Relaxed surfaces of Ni6B5 (C2/c)

Miller indices refer to the conventional cell with roughly a = 6.4 Å, b = 4.9 Å, c = 11.7 Å, beta = 94.5°. A slab's termination, or an adsorbate's site, needn't be the most stable one. Unless it was free, the lattice is the bulk crystal's, which may come from another functional.

A (001) slab (10 B and 12 Ni atoms), relaxed in r2SCAN:
22
Lattice="4.0185 0 0 1.0477 3.8795 0 0 0 24.2187" pbc="T T F"
B 3.692 1.26 7.052
Ni 3.8 3.272 7.323
Ni 1.719 1.726 7.527
B 1.758 3.778 7.564
Ni 3.725 1.2 9.039
B 4.806 2.97 9.19
Ni 2.731 3.596 9.462
B 3.78 2.355 10.703
Ni 1.725 1.82 10.907
Ni 3.735 0.294 11.357
B 2.772 3.645 11.473
B 1.759 2.902 12.746
Ni 3.767 2.374 12.861
Ni 1.759 0.847 13.312
B 3.722 0.313 13.516
Ni 1.801 2.952 14.757
B 3.744 3.577 15.029
Ni 3.777 1.468 15.179
Ni 1.765 0.941 16.692
B 2.774 2.769 16.655
Ni 4.75 3.275 16.896
B 3.81 1.407 17.166

A (110) slab (30 B and 36 Ni atoms), relaxed in r2SCAN with the first 26 atoms held:
66
Lattice="4.0185 0 0 -0.7912 11.4961 0 0 0 25.549" pbc="T T F"
Ni 2.061 1.095 10.63
Ni 0.183 8.722 10.697
B 0.224 10.753 10.811
Ni 2.139 4.416 10.864
B 0.171 4.201 11.389
Ni 0.132 6.375 11.521
B 1.175 2.692 11.953
B 2.143 6.183 12.041
B 3.265 9.912 12.079
Ni 0.044 0.594 12.152
Ni 2.16 8.211 12.187
Ni 3.163 2.876 12.568
Ni 1.26 10.493 12.603
B 2.058 1.175 12.675
B 3.179 4.904 12.713
B 0.129 8.395 12.801
Ni 1.172 4.712 13.234
B 1.133 6.887 13.366
B 1.08 0.334 13.944
Ni 3.184 6.671 13.89
Ni 1.121 2.365 14.057
Ni 3.261 9.992 14.125
Ni 3.109 0.891 14.504
Ni 1.23 8.518 14.571
Ni 3.186 4.212 14.738
B 1.272 10.548 14.685
Ni 1.103 4.661 7.227
B 3.186 4.285 7.573
Ni 3.122 6.378 7.749
B 0.119 2.879 8.091
B 1.123 6.409 8.152
B 2.252 10.133 8.227
Ni 3.04 0.652 8.343
Ni 1.241 8.42 8.319
B 0.971 1.318 8.606
Ni 2.139 2.958 8.643
B 3.233 8.718 8.743
Ni 0.228 10.652 8.72
B 2.148 5.03 8.905
B 0.069 7.153 9.414
Ni 0.137 4.949 9.479
B 0.05 0.536 10.02
Ni 2.134 6.855 10.013
Ni 0.074 2.547 10.173
Ni 2.226 10.248 10.291
B 1.192 3.994 15.263
Ni 1.186 6.152 15.349
B 2.183 2.507 15.901
B 3.182 5.987 15.904
Ni 1.119 0.403 16.006
Ni 3.182 8.021 15.997
B 0.286 9.719 15.967
Ni 2.306 10.33 16.429
Ni 0.153 2.736 16.539
B 3.137 0.966 16.598
B 0.193 4.735 16.627
B 1.135 8.176 16.719
Ni 2.179 4.488 16.996
B 2.168 6.638 17.224
Ni 0.198 6.531 17.634
Ni 2.1 2.034 17.864
Ni 0.323 9.814 17.987
B 2.102 0.079 18.096
Ni 0.081 0.511 18.266
Ni 2.253 8.312 18.315
B 2.375 10.257 18.54

A (111) slab (30 B and 36 Ni atoms), relaxed in r2SCAN with the first 26 atoms held:
66
Lattice="4.0185 0 0 -1.8389 12.3252 0 0 0 24.7584" pbc="T T F"
Ni 1.121 0.499 10.541
Ni 1.172 2.986 10.497
Ni 1.27 11.285 10.502
Ni 2.16 6.637 10.603
B -0.754 8.286 11.036
B 0.129 6.619 11.245
B 1.133 5.009 11.307
Ni 3.184 4.64 11.737
Ni 1.26 8.673 11.716
Ni 3.186 2.038 11.769
Ni -0.747 10.33 11.789
B 1.219 1.669 12.199
B 2.223 0.059 12.26
B 1.267 10.717 12.469
Ni 0.192 0.041 12.902
Ni 1.18 3.691 13.008
Ni 1.23 6.179 12.964
Ni -0.757 7.719 13.003
B 3.191 3.346 13.441
B 0.289 9.521 13.409
B 0.209 1.92 13.678
B 1.272 8.071 13.71
Ni 2.22 1.575 14.111
Ni 2.318 9.873 14.115
Ni 3.208 5.226 14.217
Ni 0.33 11.412 14.155
Ni 1.153 8.105 7.16
B 2.294 9.681 7.469
B -0.881 8.049 7.558
B 0.09 6.52 7.706
Ni 0.218 10.091 8.123
Ni 2.176 6.192 8.162
Ni 2.251 11.602 8.196
Ni 2.177 3.423 8.283
B 1.166 1.423 8.619
B 0.232 2.909 8.563
B 0.181 12.136 8.657
Ni 0.157 4.936 9.065
Ni 3.179 1.368 9.206
Ni 0.232 7.561 9.416
Ni 2.233 9.152 9.453
B 2.157 4.799 9.755
B -0.752 10.955 9.76
B 3.201 3.295 10.035
B 0.239 9.49 10.096
B 0.288 6.879 14.661
B 1.175 5.205 14.93
B 2.189 3.582 14.955
Ni 0.223 0.58 15.27
Ni 2.305 7.302 15.298
Ni 0.33 8.945 15.395
Ni 0.203 3.284 15.463
B 2.215 0.294 15.764
B 1.396 10.97 15.941
B 2.36 9.303 16.129
Ni 2.203 2.24 16.572
Ni 2.252 4.804 16.562
Ni 0.323 6.359 16.616
Ni -0.642 11.03 16.65
B 0.142 1.948 16.966
B 1.197 0.632 17.276
B 2.378 6.608 17.289
B 1.302 7.992 17.277
Ni 3.219 0.143 17.455
Ni -0.718 8.348 17.579
Ni 1.303 9.911 17.659

A (11-1) slab (30 B and 36 Ni atoms), relaxed in r2SCAN with the first 26 atoms held:
66
Lattice="4.0185 0 0 0.2565 11.9377 0 0 0 24.8897" pbc="T T F"
Ni 1.172 5.992 10.408
Ni 3.184 8.058 10.393
Ni 1.23 10.026 10.438
Ni 0.044 1.746 10.721
B 2.058 2.465 11.028
B 0.294 11.6 11.359
Ni 2.051 0.382 11.666
Ni 1.121 4.039 11.949
Ni 3.186 6.007 11.993
Ni 1.18 8.073 11.979
Ni 3.208 10.026 12.013
B 1.08 2.082 12.5
B 3.191 8.06 12.533
B 1.177 10.4 12.534
B 1.219 5.973 12.559
Ni 3.109 2.79 12.849
Ni 0.034 0.402 13.268
B 2.063 1.11 13.617
B 2.223 4.73 13.583
B 0.209 7.069 13.584
B 2.18 9.156 13.558
Ni 0.192 5.103 14.105
Ni 2.22 7.056 14.138
Ni 0.213 9.122 14.124
Ni 2.278 11.09 14.169
Ni 1.092 2.809 14.452
Ni 2.969 0.484 7.23
B 1.048 1.159 7.382
B 3.247 10.496 7.714
Ni 1.23 11.121 7.998
Ni 0.159 2.962 8.164
Ni 2.233 8.871 8.233
Ni 2.161 4.934 8.37
Ni 0.152 7.068 8.358
B 0.223 9.275 8.565
B 3.998 1.07 8.768
B 0.183 4.902 8.781
B 2.156 6.948 8.762
Ni 2.06 1.791 9.107
Ni 3.258 11.373 9.58
B 1.196 3.662 9.782
B 3.198 5.991 9.847
B 1.141 8.113 9.789
B 1.019 0.06 9.877
Ni 3.198 4.04 10.394
B 3.104 3.534 14.818
B 1.081 0.75 15.102
Ni 3.094 1.483 15.356
Ni 2.144 5.08 15.703
Ni 0.25 7.108 15.655
Ni 2.233 9.102 15.673
Ni 4.239 11.088 15.683
B 2.264 7.048 16.244
B 0.227 9.132 16.261
B 2.175 11.491 16.312
B 2.096 3.239 16.471
Ni 4.077 3.897 16.644
Ni 1.09 1.594 16.959
B 3.344 5.87 17.173
B 3.166 2.169 17.343
B 3.223 10.205 17.276
B 1.261 8.157 17.397
Ni 3.051 0.236 17.734
Ni 1.219 6.218 17.716
Ni 3.259 8.038 17.697
Ni 1.261 10.19 17.713
